Relaxed structures from a DFT study of an adlayer of NH2 on Al-terminated RuAl(100)

They can include metastable forms and reference structures, such as a clean host or a free molecule. Learned potentials proposed many of the starting structures, and made any amorphous part.

A slab (Al48H12N6Ru36), relaxed in rev-vdW-DF2 with the first 48 atoms held:
102
Lattice="10.7907 0 0 -4.1503 9.9606 0 0 0 25" pbc="T T F"
Al 0 0 6
Al 4.15 0.83 6
Al 8.3 1.66 6
Al 1.66 2.49 6
Al 5.81 3.32 6
Al -0.83 4.15 6
Al 3.32 4.98 6
Al 7.471 5.81 6
Al 0.83 6.64 6
Al 4.98 7.471 6
Al -1.66 8.3 6
Al 2.49 9.131 6
Ru 2.075 0.415 7.496
Ru 6.225 1.245 7.496
Ru -0.415 2.075 7.496
Ru 3.735 2.905 7.496
Ru 7.886 3.735 7.496
Ru 1.245 4.565 7.496
Ru 5.395 5.395 7.496
Ru -1.245 6.225 7.496
Ru 2.905 7.056 7.496
Ru 7.055 7.886 7.496
Ru 0.415 8.716 7.496
Ru 4.565 9.546 7.496
Al 0 0 8.993
Al 4.15 0.83 8.993
Al 8.3 1.66 8.993
Al 1.66 2.49 8.993
Al 5.81 3.32 8.993
Al -0.83 4.15 8.993
Al 3.32 4.98 8.993
Al 7.471 5.81 8.993
Al 0.83 6.64 8.993
Al 4.98 7.471 8.993
Al -1.66 8.3 8.993
Al 2.49 9.131 8.993
Ru 2.075 0.415 10.489
Ru 6.225 1.245 10.489
Ru -0.415 2.075 10.489
Ru 3.735 2.905 10.489
Ru 7.886 3.735 10.489
Ru 1.245 4.565 10.489
Ru 5.395 5.395 10.489
Ru -1.245 6.225 10.489
Ru 2.905 7.056 10.489
Ru 7.055 7.886 10.489
Ru 0.415 8.716 10.489
Ru 4.565 9.546 10.489
Al 2.462 9.127 11.947
Al 10.765 0.021 11.973
Al 4.112 0.825 11.99
Al 8.308 1.7 11.993
Al 1.661 2.455 11.992
Al 5.822 3.361 12
Al -0.813 4.127 11.985
Al 3.342 4.998 11.991
Al 7.456 5.809 11.984
Al 0.821 6.643 12.016
Al 4.994 7.455 11.981
Al -1.614 8.264 11.967
Ru 7.073 7.862 13.422
Ru 4.533 9.603 13.449
Ru 2.02 0.362 13.472
Ru 6.162 1.246 13.458
Ru 3.769 2.972 13.522
Ru 7.926 3.802 13.47
Ru 1.249 4.49 13.462
Ru 2.951 7.082 13.464
Ru -1.227 6.153 13.608
Ru 0.417 8.721 13.589
Ru -0.413 2.048 13.667
Ru 5.388 5.408 13.699
Al -1.67 8.264 14.755
Al 2.503 9.146 14.753
Al 4.027 0.886 14.898
Al 8.184 1.748 14.892
Al 1.76 2.391 14.918
Al 5.935 3.278 14.92
Al 0.93 6.574 14.892
Al 5.033 7.594 14.9
Al 6.563 9.845 14.926
Al 3.206 5.07 14.95
Al -0.783 4.106 15.052
Al 7.475 5.848 15.05
N 2.916 1.644 16.445
N 7.07 2.506 16.424
N 2 5.774 16.419
N 5.837 8.69 16.413
N -0.543 4.005 16.907
H 1.398 5.09 16.918
N 7.457 6.076 16.909
H 6.511 8.085 16.919
H 3.37 2.343 17.049
H 7.57 3.208 16.988
H 2.464 0.955 17.061
H 6.627 1.835 17.066
H 2.406 6.425 17.104
H 5.194 9.119 17.089
H -0.411 3.082 17.324
H 6.723 5.689 17.504
H -2.476 6.152 17.455
H -1.082 4.572 17.563

A slab (Al48H16N8Ru36), relaxed in rev-vdW-DF2 with the first 48 atoms held:
108
Lattice="10.7907 0 0 -4.1503 9.9606 0 0 0 25" pbc="T T F"
Al 0 0 6
Al 4.15 0.83 6
Al 8.3 1.66 6
Al 1.66 2.49 6
Al 5.81 3.32 6
Al -0.83 4.15 6
Al 3.32 4.98 6
Al 7.471 5.81 6
Al 0.83 6.64 6
Al 4.98 7.471 6
Al -1.66 8.3 6
Al 2.49 9.131 6
Ru 2.075 0.415 7.496
Ru 6.225 1.245 7.496
Ru -0.415 2.075 7.496
Ru 3.735 2.905 7.496
Ru 7.886 3.735 7.496
Ru 1.245 4.565 7.496
Ru 5.395 5.395 7.496
Ru -1.245 6.225 7.496
Ru 2.905 7.056 7.496
Ru 7.055 7.886 7.496
Ru 0.415 8.716 7.496
Ru 4.565 9.546 7.496
Al 0 0 8.993
Al 4.15 0.83 8.993
Al 8.3 1.66 8.993
Al 1.66 2.49 8.993
Al 5.81 3.32 8.993
Al -0.83 4.15 8.993
Al 3.32 4.98 8.993
Al 7.471 5.81 8.993
Al 0.83 6.64 8.993
Al 4.98 7.471 8.993
Al -1.66 8.3 8.993
Al 2.49 9.131 8.993
Ru 2.075 0.415 10.489
Ru 6.225 1.245 10.489
Ru -0.415 2.075 10.489
Ru 3.735 2.905 10.489
Ru 7.886 3.735 10.489
Ru 1.245 4.565 10.489
Ru 5.395 5.395 10.489
Ru -1.245 6.225 10.489
Ru 2.905 7.056 10.489
Ru 7.055 7.886 10.489
Ru 0.415 8.716 10.489
Ru 4.565 9.546 10.489
Al 2.494 9.125 11.936
Al 10.754 0.008 11.98
Al 4.099 0.847 11.973
Al 8.304 1.688 11.99
Al 1.655 2.468 12.016
Al 5.825 3.349 11.993
Al -0.801 4.098 11.964
Al 3.321 5.021 12.002
Al 7.435 5.818 11.975
Al 0.839 6.645 12.012
Al 4.995 7.458 12.011
Al -1.605 8.263 11.972
Ru 2.02 0.319 13.486
Ru 6.159 1.21 13.455
Ru 3.773 2.986 13.508
Ru 7.931 3.8 13.45
Ru 1.223 4.545 13.497
Ru -1.223 6.127 13.5
Ru 2.902 7.121 13.52
Ru 7.13 7.871 13.459
Ru 0.474 8.753 13.5
Ru 4.5 9.592 13.474
Ru -0.417 2.037 13.657
Ru 5.371 5.392 13.662
Al 4.016 0.899 14.863
Al 8.185 1.742 14.884
Al 1.757 2.396 14.895
Al 5.949 3.251 14.919
Al 3.202 5.093 14.944
Al 5.057 7.586 14.882
Al -1.524 8.206 14.878
Al 6.545 9.841 14.928
Al -0.788 4.094 15.038
Al 7.467 5.833 15
Al 2.486 9.16 15.014
Al 0.799 6.662 15.111
N 2.91 1.646 16.428
N 7.073 2.474 16.401
N 5.847 8.686 16.432
N 2.09 5.728 16.451
N -0.54 7.547 16.454
N -0.68 4.011 16.902
N 7.498 5.927 16.877
N 2.479 9.251 16.887
H 2.449 0.962 17.043
H 6.717 1.705 16.985
H 3.371 2.339 17.034
H 7.575 3.144 16.997
H 1.558 5.019 16.978
H -1.151 6.952 17.035
H 6.552 8.17 16.978
H 2.485 6.401 17.12
H -0.068 8.214 17.076
H 5.192 9.139 17.081
H 8.103 5.242 17.34
H -0.51 3.129 17.387
H 6.597 5.904 17.362
H 1.666 9.531 17.435
H 3.105 8.731 17.503
H -0.633 4.775 17.575

A slab (Al48H16N8Ru36), relaxed in rev-vdW-DF2 with the first 48 atoms held:
108
Lattice="10.7907 0 0 -4.1503 9.9606 0 0 0 25" pbc="T T F"
Al 0 0 6
Al 4.15 0.83 6
Al 8.3 1.66 6
Al 1.66 2.49 6
Al 5.81 3.32 6
Al -0.83 4.15 6
Al 3.32 4.98 6
Al 7.471 5.81 6
Al 0.83 6.64 6
Al 4.98 7.471 6
Al -1.66 8.3 6
Al 2.49 9.131 6
Ru 2.075 0.415 7.496
Ru 6.225 1.245 7.496
Ru -0.415 2.075 7.496
Ru 3.735 2.905 7.496
Ru 7.886 3.735 7.496
Ru 1.245 4.565 7.496
Ru 5.395 5.395 7.496
Ru -1.245 6.225 7.496
Ru 2.905 7.056 7.496
Ru 7.055 7.886 7.496
Ru 0.415 8.716 7.496
Ru 4.565 9.546 7.496
Al 0 0 8.993
Al 4.15 0.83 8.993
Al 8.3 1.66 8.993
Al 1.66 2.49 8.993
Al 5.81 3.32 8.993
Al -0.83 4.15 8.993
Al 3.32 4.98 8.993
Al 7.471 5.81 8.993
Al 0.83 6.64 8.993
Al 4.98 7.471 8.993
Al -1.66 8.3 8.993
Al 2.49 9.131 8.993
Ru 2.075 0.415 10.489
Ru 6.225 1.245 10.489
Ru -0.415 2.075 10.489
Ru 3.735 2.905 10.489
Ru 7.886 3.735 10.489
Ru 1.245 4.565 10.489
Ru 5.395 5.395 10.489
Ru -1.245 6.225 10.489
Ru 2.905 7.056 10.489
Ru 7.055 7.886 10.489
Ru 0.415 8.716 10.489
Ru 4.565 9.546 10.489
Al 4.081 0.878 11.975
Al 8.286 1.685 11.971
Al 1.653 2.48 12.026
Al 5.819 3.332 12.002
Al -0.759 4.106 11.975
Al 3.354 5.031 11.991
Al 7.427 5.808 11.952
Al 0.837 6.653 12.003
Al 4.972 7.458 12.025
Al -1.632 8.297 11.972
Al 2.504 9.089 11.952
Al 6.622 9.932 11.966
Ru 7.961 3.791 13.449
Ru 6.161 1.179 13.464
Ru 3.727 2.99 13.517
Ru 1.327 4.59 13.519
Ru -1.282 6.141 13.466
Ru 7.128 7.85 13.468
Ru 0.437 8.807 13.45
Ru 4.505 9.598 13.467
Ru 1.991 0.368 13.552
Ru -0.426 1.979 13.551
Ru 5.415 5.386 13.621
Ru 2.889 7.07 13.621
Al 4.011 0.943 14.894
Al 8.174 1.753 14.881
Al 5.927 3.24 14.873
Al -0.674 4.065 14.893
Al 0.713 6.718 14.873
Al 5.037 7.557 14.885
Al -1.525 8.22 14.883
Al 6.536 9.803 14.94
Al 7.47 5.798 15.021
Al 2.479 9.126 15.02
Al 1.651 2.478 15.121
Al 3.366 5.049 15.089
N 7.082 2.542 16.402
N -0.375 7.512 16.404
N 5.776 8.669 16.42
N 2.995 1.62 16.467
N 0.335 3.379 16.467
H 7.493 3.323 16.934
N 7.495 5.831 16.89
H 0.188 8.19 16.937
N 2.501 9.168 16.89
H 3.382 2.381 17.044
N 3.3 4.931 16.959
H 6.438 8.147 17.012
H 5.037 9.083 17.007
H 2.57 0.932 17.103
H 6.706 1.861 17.072
H -0.143 2.717 17.094
H 0.879 4.026 17.057
H -0.857 6.899 17.072
H 6.641 5.74 17.442
H 2.745 8.343 17.441
H 4.16 4.749 17.48
H 2.772 5.628 17.49
H 8.287 5.585 17.485
H 1.954 9.795 17.48

A slab (Al48H16N8Ru36), relaxed in rev-vdW-DF2 with the first 48 atoms held:
108
Lattice="10.7907 0 0 -4.1503 9.9606 0 0 0 25" pbc="T T F"
Al 0 0 6
Al 4.15 0.83 6
Al 8.3 1.66 6
Al 1.66 2.49 6
Al 5.81 3.32 6
Al -0.83 4.15 6
Al 3.32 4.98 6
Al 7.471 5.81 6
Al 0.83 6.64 6
Al 4.98 7.471 6
Al -1.66 8.3 6
Al 2.49 9.131 6
Ru 2.075 0.415 7.496
Ru 6.225 1.245 7.496
Ru -0.415 2.075 7.496
Ru 3.735 2.905 7.496
Ru 7.886 3.735 7.496
Ru 1.245 4.565 7.496
Ru 5.395 5.395 7.496
Ru -1.245 6.225 7.496
Ru 2.905 7.056 7.496
Ru 7.055 7.886 7.496
Ru 0.415 8.716 7.496
Ru 4.565 9.546 7.496
Al 0 0 8.993
Al 4.15 0.83 8.993
Al 8.3 1.66 8.993
Al 1.66 2.49 8.993
Al 5.81 3.32 8.993
Al -0.83 4.15 8.993
Al 3.32 4.98 8.993
Al 7.471 5.81 8.993
Al 0.83 6.64 8.993
Al 4.98 7.471 8.993
Al -1.66 8.3 8.993
Al 2.49 9.131 8.993
Ru 2.075 0.415 10.489
Ru 6.225 1.245 10.489
Ru -0.415 2.075 10.489
Ru 3.735 2.905 10.489
Ru 7.886 3.735 10.489
Ru 1.245 4.565 10.489
Ru 5.395 5.395 10.489
Ru -1.245 6.225 10.489
Ru 2.905 7.056 10.489
Ru 7.055 7.886 10.489
Ru 0.415 8.716 10.489
Ru 4.565 9.546 10.489
Al 2.454 9.122 11.947
Al 10.734 0.011 11.98
Al 4.104 0.83 11.985
Al 8.312 1.691 11.989
Al 1.659 2.446 11.991
Al 5.823 3.353 11.995
Al -0.81 4.137 11.982
Al 3.337 5.01 11.983
Al 7.453 5.821 11.987
Al 0.822 6.642 12.019
Al 5.028 7.466 11.992
Al -1.598 8.254 11.98
Ru 2.005 0.322 13.446
Ru 6.165 1.214 13.436
Ru 7.929 3.8 13.449
Ru 3.764 2.982 13.51
Ru 1.255 4.484 13.453
Ru 2.964 7.116 13.452
Ru 7.139 7.884 13.465
Ru 4.474 9.587 13.471
Ru -1.243 6.179 13.6
Ru 0.423 8.735 13.587
Ru -0.408 2.055 13.658
Ru 5.374 5.401 13.664
Al 4.022 0.89 14.865
Al 8.192 1.746 14.875
Al 1.761 2.355 14.921
Al 5.942 3.247 14.904
Al 3.204 5.098 14.936
Al 0.926 6.586 14.861
Al 5.073 7.596 14.892
Al 6.525 9.854 14.926
Al -0.78 4.134 15.041
Al 7.452 5.826 15.036
Al -1.577 8.257 15.039
Al 2.452 9.138 15.006
N 2.888 1.568 16.404
N 7.046 2.438 16.383
N 2.019 5.813 16.387
N 5.807 8.712 16.418
H 2.484 0.766 16.921
H 6.657 1.649 16.924
N -0.549 4.076 16.889
H 1.452 5.128 16.916
N 7.288 5.879 16.902
N -1.633 8.457 16.894
N 2.383 9.239 16.871
H 7.498 3.107 17.019
H 2.395 6.523 17.029
H 6.503 8.201 16.981
H 3.317 2.211 17.081
H 5.154 9.173 17.061
H 6.386 5.618 17.306
H -0.496 3.195 17.402
H -2.211 7.764 17.383
H -0.754 8.542 17.409
H 1.5 9.079 17.357
H -0.79 4.824 17.54
H 8.017 5.455 17.48
H 3.139 9.021 17.521

A slab (Al48H16N8Ru36), relaxed in rev-vdW-DF2 with the first 48 atoms held:
108
Lattice="10.7907 0 0 -4.1503 9.9606 0 0 0 25" pbc="T T F"
Al 0 0 6
Al 4.15 0.83 6
Al 8.3 1.66 6
Al 1.66 2.49 6
Al 5.81 3.32 6
Al -0.83 4.15 6
Al 3.32 4.98 6
Al 7.471 5.81 6
Al 0.83 6.64 6
Al 4.98 7.471 6
Al -1.66 8.3 6
Al 2.49 9.131 6
Ru 2.075 0.415 7.496
Ru 6.225 1.245 7.496
Ru -0.415 2.075 7.496
Ru 3.735 2.905 7.496
Ru 7.886 3.735 7.496
Ru 1.245 4.565 7.496
Ru 5.395 5.395 7.496
Ru -1.245 6.225 7.496
Ru 2.905 7.056 7.496
Ru 7.055 7.886 7.496
Ru 0.415 8.716 7.496
Ru 4.565 9.546 7.496
Al 0 0 8.993
Al 4.15 0.83 8.993
Al 8.3 1.66 8.993
Al 1.66 2.49 8.993
Al 5.81 3.32 8.993
Al -0.83 4.15 8.993
Al 3.32 4.98 8.993
Al 7.471 5.81 8.993
Al 0.83 6.64 8.993
Al 4.98 7.471 8.993
Al -1.66 8.3 8.993
Al 2.49 9.131 8.993
Ru 2.075 0.415 10.489
Ru 6.225 1.245 10.489
Ru -0.415 2.075 10.489
Ru 3.735 2.905 10.489
Ru 7.886 3.735 10.489
Ru 1.245 4.565 10.489
Ru 5.395 5.395 10.489
Ru -1.245 6.225 10.489
Ru 2.905 7.056 10.489
Ru 7.055 7.886 10.489
Ru 0.415 8.716 10.489
Ru 4.565 9.546 10.489
Al 4.114 0.825 11.944
Al 7.459 5.824 11.936
Al 10.751 0.011 11.975
Al 8.287 1.708 12.002
Al 1.628 2.494 12.028
Al 5.852 3.331 11.98
Al -0.768 4.089 12.009
Al 3.302 5.026 12.013
Al 0.863 6.621 12.027
Al 4.959 7.481 12.01
Al -1.623 8.268 11.955
Al 2.494 9.107 11.974
Ru 3.786 2.921 13.403
Ru 2.017 0.319 13.48
Ru 6.137 1.246 13.518
Ru 7.898 3.823 13.488
Ru 5.438 5.407 13.496
Ru -1.26 6.133 13.451
Ru 7.12 7.879 13.463
Ru 0.443 8.768 13.453
Ru 4.492 9.606 13.457
Ru -0.429 2.028 13.645
Ru 1.289 4.563 13.66
Ru 2.909 7.06 13.669
Al 4.012 0.882 14.861
Al 8.18 1.755 14.893
Al 1.755 2.401 14.892
Al 0.719 6.706 14.925
Al 5.05 7.587 14.868
Al -1.529 8.191 14.868
Al 6.519 9.853 14.923
Al -0.776 4.096 15.05
Al 3.446 4.936 14.952
Al 7.469 5.866 14.989
Al 2.466 9.152 15.016
Al 5.878 3.317 15.118
N 2.847 1.544 16.417
N 4.581 4.275 16.446
N -0.426 7.493 16.41
N 5.754 8.734 16.415
N 7.206 2.47 16.45
N 7.521 5.926 16.847
H 2.332 0.79 16.889
N -0.846 4.043 16.936
H 5.179 4.995 16.878
N 2.518 9.177 16.89
H 7.754 3.16 16.987
H -0.996 6.88 17.01
H 0.087 8.163 16.997
H 4.988 9.152 16.965
H 6.861 1.763 17.111
H 6.432 8.303 17.055
H 3.243 2.13 17.164
H 4.193 3.733 17.229
H -0.609 3.133 17.343
H 8.13 5.26 17.336
H -0.292 4.736 17.446
H 2.672 8.309 17.407
H 6.871 6.355 17.503
H 1.942 9.788 17.471

A slab (Al48H20N10Ru36), relaxed in rev-vdW-DF2 with the first 48 atoms held:
114
Lattice="10.7907 0 0 -4.1503 9.9606 0 0 0 25" pbc="T T F"
Al 0 0 6
Al 4.15 0.83 6
Al 8.3 1.66 6
Al 1.66 2.49 6
Al 5.81 3.32 6
Al -0.83 4.15 6
Al 3.32 4.98 6
Al 7.471 5.81 6
Al 0.83 6.64 6
Al 4.98 7.471 6
Al -1.66 8.3 6
Al 2.49 9.131 6
Ru 2.075 0.415 7.496
Ru 6.225 1.245 7.496
Ru -0.415 2.075 7.496
Ru 3.735 2.905 7.496
Ru 7.886 3.735 7.496
Ru 1.245 4.565 7.496
Ru 5.395 5.395 7.496
Ru -1.245 6.225 7.496
Ru 2.905 7.056 7.496
Ru 7.055 7.886 7.496
Ru 0.415 8.716 7.496
Ru 4.565 9.546 7.496
Al 0 0 8.993
Al 4.15 0.83 8.993
Al 8.3 1.66 8.993
Al 1.66 2.49 8.993
Al 5.81 3.32 8.993
Al -0.83 4.15 8.993
Al 3.32 4.98 8.993
Al 7.471 5.81 8.993
Al 0.83 6.64 8.993
Al 4.98 7.471 8.993
Al -1.66 8.3 8.993
Al 2.49 9.131 8.993
Ru 2.075 0.415 10.489
Ru 6.225 1.245 10.489
Ru -0.415 2.075 10.489
Ru 3.735 2.905 10.489
Ru 7.886 3.735 10.489
Ru 1.245 4.565 10.489
Ru 5.395 5.395 10.489
Ru -1.245 6.225 10.489
Ru 2.905 7.056 10.489
Ru 7.055 7.886 10.489
Ru 0.415 8.716 10.489
Ru 4.565 9.546 10.489
Al 8.26 1.681 11.94
Al 6.641 9.908 11.917
Al 4.106 0.874 12.007
Al 1.678 2.493 11.986
Al 5.823 3.301 12.014
Al -0.804 4.136 11.972
Al 3.377 4.988 11.98
Al 7.449 5.803 11.987
Al 0.796 6.705 11.982
Al 4.977 7.47 12.021
Al -1.634 8.304 11.978
Al 2.502 9.093 11.99
Ru -0.442 1.911 13.446
Ru 1.288 4.654 13.408
Ru 1.94 0.399 13.549
Ru 6.248 1.162 13.495
Ru 7.987 3.715 13.508
Ru 5.435 5.37 13.545
Ru -1.308 6.21 13.513
Ru 7.131 7.926 13.503
Ru 0.367 8.816 13.509
Ru 4.6 9.651 13.504
Ru 3.727 2.93 13.578
Ru 2.866 7.038 13.559
Al 1.58 2.588 14.844
Al -0.674 4.073 14.842
Al 4.965 7.44 14.82
Al 5.873 3.271 14.871
Al 0.731 6.725 14.871
Al 4.103 0.9 14.995
Al 3.378 4.998 15.023
Al 7.465 5.766 15.001
Al 2.49 9.077 14.993
Al 8.164 1.76 15.171
Al -1.571 8.258 15.164
Al 6.409 9.619 15.579
N 0.543 3.453 16.358
N 9.355 0.946 16.548
N 6.807 2.632 16.46
N -0.223 7.338 16.477
N 5.487 8.067 16.54
N -2.694 9.234 16.539
H 1.193 4.167 16.749
H 2.049 0.077 16.802
N 4.055 1.049 16.869
N 3.143 5.005 16.886
N 7.457 5.813 16.886
N 2.602 9.1 16.88
H 6.221 2.005 17.029
H 6.15 7.438 17.015
H 0.329 7.994 17.046
H 8.699 0.38 17.116
H 7.208 3.364 17.058
H -0.626 6.642 17.116
H 9.767 1.624 17.198
H 0.219 2.896 17.157
H 4.725 8.348 17.165
H 3.677 1.883 17.321
H 6.651 5.439 17.392
H 8.29 5.612 17.441
H 3.211 5.904 17.368
H 2.546 8.22 17.398
H -2.852 8.678 17.392
H 2.038 9.791 17.381
H 3.654 4.324 17.456
H 4.101 0.297 17.557

A slab (Al48H20N10Ru36), relaxed in rev-vdW-DF2 with the first 48 atoms held:
114
Lattice="10.7907 0 0 -4.1503 9.9606 0 0 0 25" pbc="T T F"
Al 0 0 6
Al 4.15 0.83 6
Al 8.3 1.66 6
Al 1.66 2.49 6
Al 5.81 3.32 6
Al -0.83 4.15 6
Al 3.32 4.98 6
Al 7.471 5.81 6
Al 0.83 6.64 6
Al 4.98 7.471 6
Al -1.66 8.3 6
Al 2.49 9.131 6
Ru 2.075 0.415 7.496
Ru 6.225 1.245 7.496
Ru -0.415 2.075 7.496
Ru 3.735 2.905 7.496
Ru 7.886 3.735 7.496
Ru 1.245 4.565 7.496
Ru 5.395 5.395 7.496
Ru -1.245 6.225 7.496
Ru 2.905 7.056 7.496
Ru 7.055 7.886 7.496
Ru 0.415 8.716 7.496
Ru 4.565 9.546 7.496
Al 0 0 8.993
Al 4.15 0.83 8.993
Al 8.3 1.66 8.993
Al 1.66 2.49 8.993
Al 5.81 3.32 8.993
Al -0.83 4.15 8.993
Al 3.32 4.98 8.993
Al 7.471 5.81 8.993
Al 0.83 6.64 8.993
Al 4.98 7.471 8.993
Al -1.66 8.3 8.993
Al 2.49 9.131 8.993
Ru 2.075 0.415 10.489
Ru 6.225 1.245 10.489
Ru -0.415 2.075 10.489
Ru 3.735 2.905 10.489
Ru 7.886 3.735 10.489
Ru 1.245 4.565 10.489
Ru 5.395 5.395 10.489
Ru -1.245 6.225 10.489
Ru 2.905 7.056 10.489
Ru 7.055 7.886 10.489
Ru 0.415 8.716 10.489
Ru 4.565 9.546 10.489
Al 7.456 5.81 11.943
Al 4.148 0.834 11.972
Al 8.312 1.605 11.975
Al 1.64 2.517 12.008
Al 5.769 3.307 11.969
Al -0.804 4.144 11.983
Al 3.319 4.982 12.018
Al 0.881 6.646 11.988
Al 4.976 7.465 12.015
Al -1.681 8.368 11.975
Al 2.507 9.114 12.013
Al 6.641 9.954 12.015
Ru 7.843 3.648 13.402
Ru -1.257 6.3 13.364
Ru 2.049 0.457 13.525
Ru 6.24 1.252 13.509
Ru -0.45 2.075 13.52
Ru 3.739 2.862 13.492
Ru 5.468 5.373 13.499
Ru 7.088 7.871 13.533
Ru 0.392 8.758 13.473
Ru 4.591 9.535 13.529
Ru 1.231 4.587 13.601
Ru 2.922 7.042 13.591
Al -0.935 4.238 14.821
Al 7.585 5.719 14.822
Al 3.378 4.938 14.907
Al 0.77 6.681 14.888
Al 4.136 0.836 14.966
Al 1.624 2.542 15.003
Al 5.02 7.429 14.998
Al 2.496 9.107 14.97
Al 8.263 1.639 15.136
Al 5.686 3.391 15.147
Al -1.581 8.296 15.123
Al -4.108 9.93 15.139
N 9.591 0.897 16.425
N 6.881 2.413 16.428
N 8.702 4.969 16.356
N -0.163 7.44 16.43
N 4.384 4.313 16.458
N -2.802 9.118 16.454
H 6.203 1.695 16.746
N 4.138 0.868 16.824
H 0.46 8.182 16.802
H -0.631 1.611 16.913
N 1.405 2.675 16.859
N 5.221 7.291 16.86
N 2.433 8.992 16.855
H 8.266 4.266 16.96
H 4.735 5.123 16.994
H -1.65 5.648 16.984
H -2.23 9.776 17.006
H 9.195 0.261 17.13
H 3.876 3.682 17.09
H -3.287 8.493 17.111
H 7.173 2.876 17.303
H 1.274 3.584 17.305
H -0.438 6.895 17.258
H 6.078 6.923 17.278
H 2.768 8.11 17.251
H 4.662 0.216 17.407
H 3.632 1.55 17.386
H 4.759 7.89 17.544
H 2.73 9.747 17.475
H 1.597 1.976 17.576

A slab (Al48H20N10Ru36), relaxed in rev-vdW-DF2 with the first 48 atoms held:
114
Lattice="10.7907 0 0 -4.1503 9.9606 0 0 0 25" pbc="T T F"
Al 0 0 6
Al 4.15 0.83 6
Al 8.3 1.66 6
Al 1.66 2.49 6
Al 5.81 3.32 6
Al -0.83 4.15 6
Al 3.32 4.98 6
Al 7.471 5.81 6
Al 0.83 6.64 6
Al 4.98 7.471 6
Al -1.66 8.3 6
Al 2.49 9.131 6
Ru 2.075 0.415 7.496
Ru 6.225 1.245 7.496
Ru -0.415 2.075 7.496
Ru 3.735 2.905 7.496
Ru 7.886 3.735 7.496
Ru 1.245 4.565 7.496
Ru 5.395 5.395 7.496
Ru -1.245 6.225 7.496
Ru 2.905 7.056 7.496
Ru 7.055 7.886 7.496
Ru 0.415 8.716 7.496
Ru 4.565 9.546 7.496
Al 0 0 8.993
Al 4.15 0.83 8.993
Al 8.3 1.66 8.993
Al 1.66 2.49 8.993
Al 5.81 3.32 8.993
Al -0.83 4.15 8.993
Al 3.32 4.98 8.993
Al 7.471 5.81 8.993
Al 0.83 6.64 8.993
Al 4.98 7.471 8.993
Al -1.66 8.3 8.993
Al 2.49 9.131 8.993
Ru 2.075 0.415 10.489
Ru 6.225 1.245 10.489
Ru -0.415 2.075 10.489
Ru 3.735 2.905 10.489
Ru 7.886 3.735 10.489
Ru 1.245 4.565 10.489
Ru 5.395 5.395 10.489
Ru -1.245 6.225 10.489
Ru 2.905 7.056 10.489
Ru 7.055 7.886 10.489
Ru 0.415 8.716 10.489
Ru 4.565 9.546 10.489
Al 1.666 2.533 11.925
Al 6.602 9.901 11.886
Al 4.11 0.819 12.003
Al 8.298 1.677 11.97
Al 5.843 3.312 11.991
Al -0.778 4.14 12.007
Al 3.366 5.026 11.967
Al 7.494 5.813 12.006
Al 0.799 6.663 12.011
Al 4.94 7.461 12.004
Al -1.646 8.307 12.004
Al 2.48 9.099 12.003
Ru 3.731 2.952 13.45
Ru 1.858 0.523 13.482
Ru 6.226 1.191 13.485
Ru -0.318 1.867 13.52
Ru 7.987 3.714 13.495
Ru 1.347 4.583 13.481
Ru 5.453 5.366 13.539
Ru 7.029 7.914 13.465
Ru 4.572 9.627 13.511
Ru -1.245 6.221 13.59
Ru 2.847 7.053 13.554
Ru 0.371 8.758 13.594
Al 5.896 3.267 14.846
Al -0.693 4.049 14.849
Al 4.924 7.415 14.829
Al 4.003 0.915 14.866
Al -1.747 8.395 14.886
Al 3.423 5.015 15.002
Al 7.495 5.795 14.995
Al 0.787 6.662 15.027
Al 2.467 9.126 15.013
Al 8.24 1.716 15.129
Al 1.699 2.593 15.172
Al 6.405 9.522 15.592
N 3.111 1.777 16.428
N 6.863 2.623 16.432
N 0.422 3.561 16.44
N -2.686 8.917 16.544
N 9.473 0.937 16.554
N 5.336 8.065 16.567
H 3.592 2.623 16.799
H 0.751 4.505 16.759
N 3.648 4.758 16.851
N 7.563 5.856 16.885
N 0.79 6.456 16.895
N 2.533 9.202 16.896
H 10.004 1.708 16.963
H 7.278 3.389 16.981
H 6.334 2.028 17.081
H -2.906 8.061 17.083
H 4.47 8.36 17.053
H 5.907 7.458 17.163
H -2.21 9.564 17.18
H 8.971 0.49 17.334
H 2.793 1.249 17.252
H 0.073 3.118 17.302
H 4.413 5.284 17.28
H -2.333 5.652 17.338
H 6.747 0.142 17.371
H 1.649 6.662 17.41
H -0.005 6.788 17.445
H 1.787 8.674 17.356
H 2.851 4.816 17.49
H 6.825 5.45 17.465
